Relaxed structures from a DFT study of Ruddlesden-Popper Sr3Ti2O7 with 2 K for Sr and 2 Ta for Ti in 2 formula units; lowest arrangement found, stress-free

They can include metastable forms, forms that only their symmetry keeps from distorting, and reference structures, such as a clean host or a free molecule. Many lattices were held, and may come from another functional. Learned potentials proposed many of the starting structures, and made any amorphous part.

A crystal, started in the Ruddlesden–Popper n = 2 structure (KSr2TaTiO7), loosely relaxed in PBEsol with the lattice free:
{"group": "Cc", "cell": {"a": 20.748, "b": 5.562, "c": 5.562, "beta": 90.28}, "sites": [["K", "4a", 0.0579, 0.2494, 0.9944], ["O", "4a", 0.0584, 0.2559, 0.494], ["O", "4a", 0.1559, 0.0256, 0.7712], ["O", "4a", 0.1596, 0.475, 0.2206], ["O", "4a", 0.2493, 0.2373, 0.4995], ["O", "4a", 0.3413, 0.4928, 0.7565], ["O", "4a", 0.3464, 0.0087, 0.2405], ["O", "4a", 0.4367, 0.2658, 0.5052], ["Sr", "4a", 0.2544, 0.2479, 0.9915], ["Sr", "4a", 0.4332, 0.2539, 0.9885], ["Ta", "4a", 0.1501, 0.2499, 0.4945], ["Ti", "4a", 0.3469, 0.2507, 0.4885]]}

A crystal, started in the Ruddlesden–Popper n = 2 structure (KSr2TaTiO7), loosely relaxed in PBEsol with the lattice free:
{"group": "P2_1/m", "cell": {"a": 5.585, "b": 5.57, "c": 10.696, "beta": 104.71}, "sites": [["K", "2e", 0.4402, 0.75, 0.8794], ["O", "2e", 0.0465, 0.25, 0.1146], ["O", "2e", 0.2751, 0.25, 0.4979], ["O", "2e", 0.4035, 0.25, 0.8729], ["O", "4f", 0.0861, 0.0037, 0.6776], ["O", "4f", 0.3981, 0.507, 0.3045], ["Sr", "2e", 0.0571, 0.75, 0.1283], ["Sr", "2e", 0.2535, 0.75, 0.5011], ["Ta", "2e", 0.1524, 0.25, 0.3059], ["Ti", "2e", 0.3513, 0.25, 0.701]]}

A crystal, started in the Ruddlesden–Popper n = 2 structure (KSr2TaTiO7), loosely relaxed in PBEsol with the lattice free:
{"group": "Cm", "cell": {"a": 20.718, "b": 5.565, "c": 5.579, "beta": 90.02}, "sites": [["K", "2a", 0.1892, 0, 0.5047], ["K", "2a", 0.3106, 0.5, 0.5032], ["O", "2a", 0.1879, 0.5, 0.4743], ["O", "2a", 0.1904, 0, 0.0098], ["O", "2a", 0.307, 0.5, 0.0075], ["O", "2a", 0.3128, 0, 0.4764], ["O", "2a", 0.499, 0.5, 0.9778], ["O", "2a", 0.4994, 0, 0.5152], ["O", "4b", 0.0892, 0.2498, 0.2454], ["O", "4b", 0.0959, 0.253, 0.759], ["O", "4b", 0.403, 0.2431, 0.7553], ["O", "4b", 0.4093, 0.2466, 0.2482], ["Sr", "2a", 0.1856, 0.5, 0.0133], ["Sr", "2a", 0.3136, 0, 0.0139], ["Sr", "2a", 0.4993, 0.5, 0.5034], ["Sr", "2a", 0.4994, 0, 0.0006], ["Ta", "2a", 0.0962, 0.5, 0.5045], ["Ta", "2a", 0.4027, 0.5, 0.0023], ["Ti", "2a", 0.1006, 0, 0.0047], ["Ti", "2a", 0.3989, 0, 0.5042]]}

A crystal, started in the Ruddlesden–Popper n = 2 structure (KSr2TaTiO7), loosely relaxed in PBEsol with the lattice free:
{"group": "C2", "cell": {"a": 5.529, "b": 20.995, "c": 5.528, "beta": 90.01}, "sites": [["K", "2a", 0, 0.8109, 0], ["K", "2b", 0, 0.3092, 0.5], ["O", "2a", 0, 0.3069, 0], ["O", "2a", 0, 0.4998, 0], ["O", "2a", 0, 0.6884, 0], ["O", "2b", 0, 0.0032, 0.5], ["O", "2b", 0, 0.1854, 0.5], ["O", "2b", 0, 0.8103, 0.5], ["O", "4c", 0.2053, 0.5944, 0.7063], ["O", "4c", 0.2064, 0.094, 0.7946], ["O", "4c", 0.2462, 0.9083, 0.2479], ["O", "4c", 0.2479, 0.4083, 0.2537], ["Sr", "2a", 0, 0.1869, 0], ["Sr", "2a", 0, 0.9932, 0], ["Sr", "2b", 0, 0.4932, 0.5], ["Sr", "2b", 0, 0.6881, 0.5], ["Ta", "2a", 0, 0.3966, 0], ["Ta", "2a", 0, 0.5944, 0], ["Ti", "2b", 0, 0.0927, 0.5], ["Ti", "2b", 0, 0.8955, 0.5]]}

A crystal, started in the Ruddlesden–Popper n = 2 structure (KSr2TaTiO7), loosely relaxed in PBEsol with the lattice free:
{"group": "P2_1/m", "cell": {"a": 5.579, "b": 5.558, "c": 10.702, "beta": 104.6}, "sites": [["K", "2e", 0.06, 0.75, 0.1213], ["O", "2e", 0.0982, 0.25, 0.1237], ["O", "2e", 0.2259, 0.25, 0.5013], ["O", "2e", 0.4521, 0.25, 0.8819], ["O", "4f", 0.1054, 0.5038, 0.6952], ["O", "4f", 0.4172, 0.0002, 0.3229], ["Sr", "2e", 0.2485, 0.75, 0.4994], ["Sr", "2e", 0.4427, 0.75, 0.8724], ["Ta", "2e", 0.1522, 0.25, 0.3071], ["Ti", "2e", 0.3529, 0.25, 0.7018]]}

A crystal, started in the Ruddlesden–Popper n = 2 structure (KSr2TaTiO7), relaxed in PBEsol with the lattice free:
{"group": "C2", "cell": {"a": 5.53, "b": 20.954, "c": 5.531, "beta": 90.01}, "sites": [["K", "2a", 0, 0.8128, 0], ["K", "2b", 0, 0.3117, 0.5], ["O", "2a", 0, 0.3109, 0], ["O", "2a", 0, 0.5025, 0], ["O", "2a", 0, 0.6901, 0], ["O", "2b", 0, 0.0028, 0.5], ["O", "2b", 0, 0.1873, 0.5], ["O", "2b", 0, 0.8096, 0.5], ["O", "4c", 0.206, 0.0962, 0.2079], ["O", "4c", 0.208, 0.5961, 0.2939], ["O", "4c", 0.2455, 0.4099, 0.7487], ["O", "4c", 0.2488, 0.9099, 0.7544], ["Sr", "2a", 0, 0.1898, 0], ["Sr", "2a", 0, 0.9949, 0], ["Sr", "2b", 0, 0.4948, 0.5], ["Sr", "2b", 0, 0.6894, 0.5], ["Ta", "2a", 0, 0.5949, 0], ["Ta", "2b", 0, 0.9, 0.5], ["Ti", "2a", 0, 0.3962, 0], ["Ti", "2b", 0, 0.0967, 0.5]]}

A crystal, started in the Ruddlesden–Popper n = 2 structure (KSr2TaTiO7), relaxed in r2SCAN+rVV10 with the lattice free:
{"group": "C2", "cell": {"a": 5.534, "b": 20.973, "c": 5.535, "beta": 90.01}, "sites": [["K", "2a", 0, 0.8129, 0], ["K", "2b", 0, 0.3118, 0.5], ["O", "2a", 0, 0.3109, 0], ["O", "2a", 0, 0.5026, 0], ["O", "2a", 0, 0.69, 0], ["O", "2b", 0, 0.0027, 0.5], ["O", "2b", 0, 0.1873, 0.5], ["O", "2b", 0, 0.8097, 0.5], ["O", "4c", 0.2088, 0.0961, 0.2106], ["O", "4c", 0.2106, 0.596, 0.2911], ["O", "4c", 0.2462, 0.4097, 0.749], ["O", "4c", 0.2491, 0.9097, 0.7537], ["Sr", "2a", 0, 0.1903, 0], ["Sr", "2a", 0, 0.9951, 0], ["Sr", "2b", 0, 0.495, 0.5], ["Sr", "2b", 0, 0.6899, 0.5], ["Ta", "2a", 0, 0.5949, 0], ["Ta", "2b", 0, 0.8999, 0.5], ["Ti", "2a", 0, 0.3961, 0], ["Ti", "2b", 0, 0.0967, 0.5]]}

A crystal, started in the Ruddlesden–Popper n = 2 structure (KSr2TaTiO7), relaxed in LDA with the lattice free:
{"group": "C2", "cell": {"a": 5.475, "b": 20.739, "c": 5.476, "beta": 90.01}, "sites": [["K", "2a", 0, 0.8129, 0], ["K", "2b", 0, 0.3118, 0.5], ["O", "2a", 0, 0.3102, 0], ["O", "2a", 0, 0.502, 0], ["O", "2a", 0, 0.6906, 0], ["O", "2b", 0, 0.0027, 0.5], ["O", "2b", 0, 0.1879, 0.5], ["O", "2b", 0, 0.8088, 0.5], ["O", "4c", 0.203, 0.0961, 0.2057], ["O", "4c", 0.2058, 0.5959, 0.297], ["O", "4c", 0.2443, 0.4099, 0.7484], ["O", "4c", 0.2485, 0.9099, 0.7556], ["Sr", "2a", 0, 0.1906, 0], ["Sr", "2a", 0, 0.9949, 0], ["Sr", "2b", 0, 0.4948, 0.5], ["Sr", "2b", 0, 0.6899, 0.5], ["Ta", "2a", 0, 0.595, 0], ["Ta", "2b", 0, 0.8998, 0.5], ["Ti", "2a", 0, 0.3962, 0], ["Ti", "2b", 0, 0.0968, 0.5]]}
